Relaxed structures: amorphous In20Ge16Te64

A learned potential made each cell by melting and quenching, and DFT then relaxed it at 0 K.

A cell of the glass, with its volume free (16 Ge, 20 In and 64 Te atoms), relaxed in r2SCAN+rVV10:
100
Lattice="15.0832 0 0 0 15.0832 0 0 0 15.0832" pbc="T T T"
Te 8.667 8.349 0.078
In 12.058 9.911 0.194
Te 8.063 2.538 0.396
Ge 4.086 8.521 0.409
Te 10.623 12.417 0.528
In 7.896 5.597 0.689
Te 3.137 11.677 0.693
Te 0.247 4.485 1.132
Te 0.501 14.641 1.134
In 12.666 5.248 1.218
Te 6.619 9.624 1.424
Te 14.071 11.301 1.703
In 10.37 1.635 1.846
Te 3.935 4.288 1.762
Te 2.978 0.422 2.155
Te 6.447 1.089 2.221
Te 11.881 7.842 2.227
Te 11.382 3.776 3.37
Ge 8.396 8.753 3.445
Te 7.813 6.058 3.501
Te 9.752 14.615 3.488
Te 14.26 8.624 3.555
Te 6.071 12.124 3.594
Te 3.317 8.138 3.761
In 4.985 5.823 3.859
Te 1.67 11.797 4.165
Te 7.077 2.675 4.328
Te 13.596 14.528 4.41
In 1.435 14.775 4.457
In 13.42 2.275 4.619
Te 14.961 6.023 4.55
Te 11.303 10.781 4.621
Te 1.114 2.756 4.849
Te 5.325 14.376 4.971
In 4.77 10.188 5.13
Ge 9.122 1.291 5.476
Te 10.793 6.584 5.766
Te 9.397 12.395 5.923
Ge 1.663 8.092 6.023
Te 7.108 8.542 5.952
Te 4.357 4.311 6.129
Ge 13.152 5.769 6.475
In 11.911 9.097 6.747
Ge 1.516 11.873 6.717
Te 7.344 14.75 6.854
Te 12.652 3.233 7.247
Ge 2.877 6.169 7.238
In 13.38 14.011 7.178
Te 2.503 14.323 7.191
Ge 8.201 10.512 7.288
In 0.438 2.845 7.572
Te 3.302 10.165 7.568
Te 8.233 3.934 7.88
Te 14.348 11.487 7.952
Te 11.074 0.038 8.23
Te 13.84 7.596 8.234
Ge 9.524 6.358 8.57
Te 0.352 0.263 8.833
Te 10.092 9.642 8.903
Te 1.232 5.096 8.969
Te 4.787 7.053 8.971
Te 6.547 11.476 8.987
In 5.649 4.339 9.09
Te 4.118 2.018 9.316
Ge 9.026 12.238 9.901
Te 11.878 5.441 9.974
Ge 12.677 0.845 10.189
In 8.549 2.77 10.436
Te 1.24 9.268 10.529
Te 7.939 -0.001 10.662
Te 8.042 6.967 11.054
In 3.204 7.533 11.328
Te 3.79 13.24 11.282
Te 11.21 2.926 11.389
In 2.911 2.75 11.719
Te 11.789 13.774 11.77
Te 6.837 4.465 12.001
Te 14.615 5.221 12.086
In 10.613 6.862 12.216
Te 8.191 11.118 12.2
Te 0.616 1.237 12.42
In 14.682 8.025 12.386
In 5.672 14.988 12.377
Te 12.098 9.286 12.462
Ge 9.748 0.186 12.777
Te 2.215 5.301 12.903
Te 0.181 12.197 12.873
Te 5.193 8.829 12.975
In 4.74 11.62 13.364
Te 4.982 2.301 13.563
Ge 8.869 13.08 13.729
Ge 1.957 14.104 13.759
Te 10.528 5.044 14.378
Ge 12.87 13.731 14.351
Te 12.09 1.385 14.691
Te 6.476 13.54 14.792
Te 0.857 8.192 14.915
In 14.833 2.039 15.043
Te 5.065 5.934 14.971
Ge 0.828 10.789 14.978

A cell of the glass, with its volume free (16 Ge, 20 In and 64 Te atoms), relaxed in r2SCAN+rVV10:
100
Lattice="15.1229 0 0 0 15.1229 0 0 0 15.1229" pbc="T T T"
Te 13.654 11.682 0.138
Te 5.005 4.174 0.405
In 13.79 5.152 0.421
Te 8.645 1.21 0.567
In 14.038 14.516 0.609
Te 6.422 12.264 0.711
Ge 7.572 3.519 0.942
Te 1.347 4.549 0.886
Te 13.054 7.918 0.875
In 1.297 11.468 0.871
Te 2.099 8.827 1.743
In 6.52 14.901 1.683
Te 11.513 4.095 1.784
Te 4.251 1.377 1.873
Te 9.868 12.074 2.178
Ge 4.542 6.272 2.359
Te 8.687 8.136 2.504
Ge 12.449 12.086 2.546
In 11.194 6.729 2.723
In 14.821 8.102 3.129
Te 2.463 12.772 3.208
Te 13.629 14.302 3.393
Te 7.97 3.906 3.512
Ge 6.884 6.387 3.477
In 1.304 4.119 3.613
Te 5.695 9.918 3.699
Ge 3.162 10.24 3.774
Te 0.987 1.354 3.875
In 5.388 2.594 4.12
Te 6.7 13.762 4.296
Te 13.388 10.357 4.352
Te 10.938 1.02 4.526
Ge 12.565 3.334 4.489
Ge 9.449 13.285 4.638
Te 3.879 4.918 4.667
Te 14.814 5.976 4.942
In 0.444 12.055 5.131
In 9.213 8.677 5.289
Te 11.719 7.396 5.459
Te 10.606 4.708 5.945
Te 5.656 0.562 6.013
Te 1.88 9.62 5.957
Te 7.29 6.669 6.144
Te 9.197 2.061 6.506
In 5.945 10.486 6.503
Te 8.744 11.134 6.473
In 0.633 0.953 6.605
Te 13.669 2.811 7.285
Te 11.356 13.633 7.343
Te 5.19 7.957 7.503
Te 0.101 13.455 7.509
Te 4.223 12.411 7.668
Te 3.029 1.73 7.887
In 11.426 1.212 7.974
Te 14.034 8.853 8.262
Te 5.826 3.538 8.509
In 1.378 10.883 8.724
Te 8.335 4.742 8.827
Te 7.892 14.095 8.928
Te 1.055 5.616 9.04
Te 9.127 9.02 9.236
Te 11.77 5.744 9.548
In 11.806 9.882 9.642
Ge 5.676 13.127 9.705
In 1.557 2.93 9.921
Te 11.686 12.749 9.99
Ge 13.272 3.507 10.143
Te 3.389 9.154 10.168
Ge 14.142 7.119 10.393
Te 14.966 0.735 10.664
Ge 9.021 12.227 10.713
Te 11.153 1.762 10.8
Te 3.979 14.994 10.863
Ge 9.16 3.491 10.959
Ge 5.517 3.82 11.089
In 2.693 6.53 11.307
Te 15.089 11.633 11.398
Te 5.973 6.365 11.595
Te 6.038 11.301 11.567
In 9.431 8.209 11.872
Te 3.145 3.607 12.22
Te 10.515 5.474 12.156
Ge 1.886 9.988 12.243
In 1.591 13.832 12.235
Te 7.283 2.293 12.294
Te 12.271 8.873 12.317
Te 14.381 4.628 12.771
Te 9.232 13.94 12.945
Te 10.848 11.355 13.132
In 14.452 1.869 13.232
Te 1.157 7.768 13.386
Ge 6.84 13.037 13.384
Te 5.075 15.004 13.424
Te 3.15 11.718 13.821
Te 8.428 9.701 14.052
Ge 6.26 6.201 14.208
Te 12.17 1.001 14.527
Te 1.365 0.359 14.624
Te 5.733 8.619 14.792
Te 8.748 5.526 14.853

A cell of the glass, with its volume free (16 Ge, 20 In and 64 Te atoms), relaxed in r2SCAN+rVV10:
100
Lattice="15.0829 0 0 0 15.0829 0 0 0 15.0829" pbc="T T T"
Ge 2.398 8.847 0.11
Te 6.667 14.835 0.138
Te 3.977 12.881 0.236
Ge 11.115 14.367 0.336
Te 13.304 9.674 0.511
Te 2.487 0.305 0.621
Te 5.761 10.414 0.561
Te 1.495 11.451 0.648
Te 10.366 11.774 0.605
In 0.107 5.742 0.679
Te 12.437 5.059 1.019
In 7.587 12.413 1.296
Te 13.52 14.556 1.456
Te 9.938 1.343 1.619
Te 4.958 4.054 1.588
In 5.316 1.269 2.081
In 12.916 2.346 2.115
Te 0.653 3.055 2.321
In 8.587 7.964 2.332
Te 1.64 7.413 2.466
Te 9.231 5.289 3.014
Te 5.896 8.458 2.966
In 14.29 8.755 2.976
Ge 1.417 14.855 3.146
Ge 1.637 12.241 3.235
Ge 6.75 4.735 3.444
Te 10.678 9.728 3.474
Te 7.677 12.777 4.116
Te 3.973 14.861 4.056
In 9.481 14.977 4.065
Te 12.131 7.509 4.269
Te 14.575 11.184 4.494
Te 3.569 11.047 4.607
Te 6.494 2.41 4.684
Te 11.888 2.966 4.747
Ge 0.612 3.399 4.931
Te 11.741 13.63 4.981
Te 5.888 6.52 5.092
Te 2.895 4.65 5.274
Te 13.666 4.89 5.74
In 9.789 11.429 5.781
In 1.511 9.988 6.116
Te 0.493 1.044 6.153
Te 8.676 1.657 6.167
In 3.668 1.779 6.35
In 12.777 0.758 6.525
Te 0.519 7.39 6.799
Te 8.312 9.246 6.929
Te 10.697 5.89 7.185
Te 12.473 9.867 7.176
Te 6.233 14.057 7.449
Te 7.376 5.121 8.078
In 2.613 5.52 8.089
Te 4.433 8.005 8.055
Te 13.942 13.376 8.351
Ge 10.445 8.301 8.46
Te 9.554 12.764 8.711
Te 4.87 3.367 8.782
Te 2.496 14.698 8.758
Ge 8.127 0.185 8.945
Ge 14.31 8.658 8.867
Te 1.121 10.786 8.897
Te 11.737 1.563 9.064
Te 0.479 3.499 9.062
Te 5.256 12.016 9.09
In 11.198 4.354 9.446
In 12.029 11.598 9.401
In 7.788 10.656 9.482
Ge 2.673 2.06 9.645
Ge 2.847 9.041 9.894
In 6.233 6.907 9.979
Te 8.517 3.688 10.235
Te 14.022 0.072 10.507
Te 1.504 6.879 10.593
Te 8.496 8.271 10.879
Ge 3.023 14.228 11.291
Te 6.863 0.053 11.361
Te 12.549 5.835 11.519
In 5.786 2.805 11.622
Ge 5.201 12.955 11.718
In 14.94 4.162 11.793
Te 12.087 10.221 11.848
Te 4.063 9.885 11.966
Te 0.632 13.272 12.135
Te 3.01 1.627 12.271
Te 5.157 5.747 12.297
Te 7.867 11.765 12.548
Te 11.456 14.303 12.812
Ge 2.936 7.072 12.892
Te 9.789 2.301 12.954
Ge 10.441 11.892 12.995
Te 13.571 2.065 13.105
Ge 7.194 9.208 13.355
In 10.955 4.797 13.668
Te 1.816 4.574 13.845
Te 15.035 8.268 13.997
Te 7.444 3.187 14.15
Te 8.435 5.971 14.082
In 0.08 0.046 14.222
Te 9.513 8.672 14.789

A cell of the glass, with its volume free (16 Ge, 20 In and 64 Te atoms), relaxed in r2SCAN+rVV10:
100
Lattice="15.0788 0 0 0 15.0788 0 0 0 15.0788" pbc="T T T"
Te 4.532 11.52 0.226
Te 8.262 12.456 0.226
In 13.919 6.609 0.283
Te 14.496 0.209 0.459
Ge 2.944 5.327 0.643
Ge 1.383 1.996 0.688
Ge 5.489 8.023 0.701
Te 7.376 1.784 0.935
Te 11.253 7.177 1.194
Te 0.257 10.473 1.318
In 12.241 1.818 1.426
Te 5.577 5.479 1.818
Te 11.849 11.812 1.754
Te 3.281 13.819 2.094
In 8.397 14.633 2.201
In 0.443 13.184 2.279
Te 0.822 6.388 2.368
Ge 11.149 9.473 2.657
Te 8.999 4.279 2.914
Te 1.764 3.164 3.021
Te 4.493 9.482 3.14
In 1.71 8.982 3.247
Te 8.702 8.992 3.409
Te 10.93 14.98 3.426
Te 12.966 3.739 3.528
Ge 11.167 5.808 3.621
Te 6.503 13.213 3.69
In 5.276 6.953 4.164
Te 2.52 0.786 4.275
In 10.612 2.431 4.536
Te 12.792 8.984 4.648
Te 14.178 13.517 4.746
Te 5.616 2.59 4.814
In 7.845 11.104 5.069
Ge 7.739 4.174 5.272
Te 3.05 12.7 5.629
Ge 10.595 7.59 5.698
In 5.189 14.763 5.827
Te 3.159 6.091 5.858
Te 1.208 9.704 5.926
Te 7.215 6.552 6.199
Te 9.713 12.81 6.225
Te 14.813 6.111 6.61
In 13.693 11.227 6.565
Ge 1.052 14.275 6.624
Te 9.41 3.085 6.938
Te 5.989 10.081 6.897
In 4.391 3.794 7.096
Te 12.138 5.719 7.312
Te 13.612 2.279 7.353
Te 12.199 15.017 7.435
In 3.4 8.52 7.507
Ge 11.225 11.355 7.823
Te 7.309 14.561 7.923
Te 9.715 9.222 8.038
Te 2.063 2.639 8.093
Te 0.46 12.282 8.51
Te 3.543 14.201 8.599
Ge 0.931 4.918 8.651
In 5.583 12.055 8.947
Te 6.427 3.728 9.163
Ge 9.943 0.035 9.395
In 11.696 7.659 9.369
Te 13.864 9.338 9.741
Ge 6.281 1.083 9.836
Te 2.449 6.662 9.845
Te 3.62 10.114 9.841
In 13.59 13.811 9.768
Ge 13.447 2.579 9.959
Te 11.082 12.568 10.254
Te 10.896 2.524 10.447
Te 6.431 7.476 10.43
Te 14.369 4.884 10.658
Te 3.957 0.598 10.922
Te 7.614 11.216 10.872
In 4.673 5.262 10.958
Te 14.661 0.771 11.315
Te 8.084 0.685 11.719
Te 11.034 6.555 11.869
Te 1.61 11.274 11.929
Ge 5.713 9.588 12.106
Ge 13.271 9.842 12.313
In 8.286 6.838 12.437
In 7.223 13.295 12.776
Te 14.252 12.223 12.913
Te 4.459 13.147 13.022
In 10.486 3.678 13.078
Te 14.958 7.959 13.162
Te 10.771 9.709 13.201
Te 4.266 3.643 13.261
Te 11.708 14.109 13.341
Te 7.777 4.367 13.549
Te 1.265 3.635 13.641
Te 3.481 7.462 13.981
Te 7.664 8.924 14.216
In 2.201 9.994 14.348
Te 13.136 3.95 14.376
Ge 10.703 12.027 14.476
Te 9.947 1.189 14.778
Te 3.453 0.568 15.069

A cell of the glass, with its volume free (16 Ge, 20 In and 64 Te atoms), relaxed in r2SCAN+rVV10:
100
Lattice="15.0288 0 0 0 15.0288 0 0 0 15.0288" pbc="T T T"
In 6.978 0.011 0.208
Te 6.322 6.493 0.609
Ge 0.217 8.495 0.823
Te 4.004 10.352 0.915
Te 3.351 3.211 1.145
Te 0.426 12.898 1.093
Te 9.256 13.769 1.173
Ge 9.791 2.314 1.332
Ge 5.782 4.058 1.438
Te 10.603 5.026 1.362
Ge 1.462 10.558 1.568
In 4.049 7.678 1.814
Te 12.941 11.783 1.841
Ge 1.406 5.028 2.105
Te 3.325 14.182 2.137
Te 10.868 9.411 2.187
Ge 7.293 12.703 2.756
Te 5.914 0.12 2.885
In 8.44 6.273 2.947
Te 14.332 7.316 2.959
Te 8.249 9.149 3.051
Ge 4.393 11.553 3.691
Te 11.515 0.569 3.787
Te 8.942 2.054 3.888
Te 6.761 4.125 3.91
Te 3.236 6.064 4.016
Te 1.744 10.669 4.188
Te 14.032 3.687 4.281
Te 13.361 11.678 4.636
Ge 2.728 14.721 4.641
In 12.206 8.79 4.685
Te 10.881 6.135 4.789
Te 5.387 9.314 4.893
Te 3.715 2.043 5.126
In 1.348 7.935 5.064
Te 0.217 14.825 5.248
Te 8.311 12.981 5.286
In 11.136 13.316 5.427
Ge 12.794 1.738 5.849
In 1.062 2.445 5.89
In 8.023 10.2 5.878
Te 4.193 13.116 6.185
In 13.448 5.062 6.718
Te 14.143 7.835 6.9
Te 10.645 9.783 6.923
Te 10.955 3.408 7.044
Te 7.373 1.063 7.244
In 9.816 7.104 7.236
Ge 7.378 4.157 7.296
Te 7.083 7 7.297
Te 3.602 8.687 7.263
In 2.483 11.353 7.653
Te 4.699 4.138 7.838
Te 14.664 11.465 7.757
Te 0.74 4.141 8.118
Te 11.512 13.951 8.247
Ge 4.919 1.39 8.319
In 9.876 1.253 8.626
Te 6.945 10.582 8.602
Te 1.844 0.349 8.754
In 14.354 14.033 9.012
Ge 8.231 4.367 9.8
Te 10.457 6.038 9.875
Te 2.547 7.693 9.904
Te 4.079 11.963 9.971
Te 8.216 12.628 10.008
Ge 6.867 8.212 10.134
In 4.373 5.534 10.245
In 0.754 2.287 10.553
Te 11.27 10.15 10.597
Te 12.984 2.384 10.734
Te 0.395 10.651 10.742
Te 5.562 1.016 11.007
Te 14.274 6.092 11.004
Ge 9.341 8.283 10.973
Te 9.245 2.31 11.117
In 3.287 14.35 11.124
In 13.572 8.721 11.536
In 3.645 9.668 11.619
Te 6.768 5.462 11.7
Te 2.392 4.218 11.969
Te 14.428 13.654 12.037
Te 10.47 14.132 12.408
Ge 12.665 0.527 12.506
In 7.161 11.792 12.478
Te 6.1 9.185 12.77
Ge 11.619 11.699 12.949
Te 1.478 0.397 12.99
Te 4.12 2.401 13.18
Te 1.662 10.571 13.286
In 13.104 5.573 13.482
Te 10.372 4.846 13.596
Te 9.621 8.071 13.593
Te 5.261 13.359 13.858
Te 9.331 10.895 14.202
Te 13.047 8.446 14.39
Te 14.636 3.526 14.714
Te 7.489 2.789 14.824
Te 12.875 1.44 14.969
Te 1.962 6.734 14.976

A cell of the glass, with its volume free (16 Ge, 20 In and 64 Te atoms), relaxed in r2SCAN+rVV10:
100
Lattice="15.0635 0 0 0 15.0635 0 0 0 15.0635" pbc="T T T"
Te 6.677 8.305 0.052
In 7.096 11.141 0.269
In 2.567 12.51 0.318
Te 13.754 2.918 0.49
Te 11.884 13.541 0.504
Te 3.895 0.977 0.609
Ge 3.788 4.893 0.861
Te 5.345 12.992 1.406
Te 11.534 5.09 1.55
Te 3.464 7.62 1.526
Te 8.08 14.97 1.548
In 12.097 1.036 1.698
Te 1.553 14.88 1.761
Te 9.587 2.291 1.936
Te 6.195 4.411 2.238
Ge 0.116 10.461 2.29
Te 9.034 10.981 2.383
Te 14.214 7.99 2.523
In 7.352 6.987 2.577
Te 10.148 7.333 2.643
Te 1.846 3.972 2.652
Te 2.683 10.982 2.807
Ge 10.075 13.461 2.856
In 1.494 6.682 3.436
Te 12.943 11.609 3.354
Ge 3.276 13.654 3.713
Te 13.446 4.916 3.904
Te 5.04 1.016 4.438
Te 13.078 1.192 4.386
Te 5.984 8.015 4.71
In 7.432 10.352 4.72
In 12.657 9.086 4.925
In 3.142 2.976 4.956
In 13.752 13.617 5.224
Te 8.714 14.374 5.459
Te 8.373 3.33 5.563
Te 11.796 6.287 5.583
Te 5.686 12.402 5.612
Ge 1.705 9.914 5.712
In 10.575 1.4 5.849
Te 1.451 13.32 5.757
Te 2.174 7.141 6.091
Te 10.004 10.093 6.176
Te 4.882 4.357 6.724
Ge 6.196 1.896 6.787
Te 1.017 2.392 6.757
Ge 10.003 12.621 6.926
Te 14.334 10.05 7.02
Ge 2.503 0.152 7.51
Te 9.031 6.715 7.623
Te 12.323 13.497 7.65
Ge 4.932 11.388 7.879
Ge 9.092 4.14 7.99
Te 13.027 5.867 8.128
Te 2.585 10.302 8.235
In 0.151 7.589 8.263
Te 11.293 2.658 8.371
Ge 2.725 3.899 8.474
Te 6.757 9.628 8.461
Te 4.992 7.525 8.731
Te 8.714 12.412 9.187
Te 0.633 14.344 9.293
Te 8.212 0.036 9.542
Te 4.687 13.391 9.488
In 10.489 7.391 9.91
Te 11.822 9.949 9.912
Ge 10.838 0.409 10.017
Te 3.898 1.919 10.085
Te 7.67 3.644 10.084
Te 2.038 6.369 10.22
Ge 2.326 12.382 10.417
In 6.655 6.234 10.568
Te 14.595 2.912 10.849
Te 14.383 9.336 10.854
Te 11.917 5.5 11.336
Ge 1.377 0.812 11.449
Te 8.295 8.413 11.458
Te 12.875 13.122 11.459
Te 2.977 8.906 11.859
Ge 1.218 4.63 12.111
Ge 4.389 3.01 12.443
Te 10.35 1.605 12.516
In 11.168 11.155 12.569
In 13.2 7.552 12.698
Te 4.636 11.014 12.911
Te 3.488 13.586 12.882
Te 5.115 5.533 12.967
Te 8.477 12.145 12.959
In 13.126 1.821 13.074
Te 14.532 14.413 13.226
Te 6.299 1.618 13.592
Te 2.27 2.696 13.987
In 9.211 7.709 14.028
Te 9.759 4.977 14.104
Te 0.049 6.074 14.131
In 9.615 14.452 14.194
In 1.851 8.319 14.351
Te 11.624 9.146 14.52
In 7.136 4.124 14.646
Te 0.235 10.719 14.705
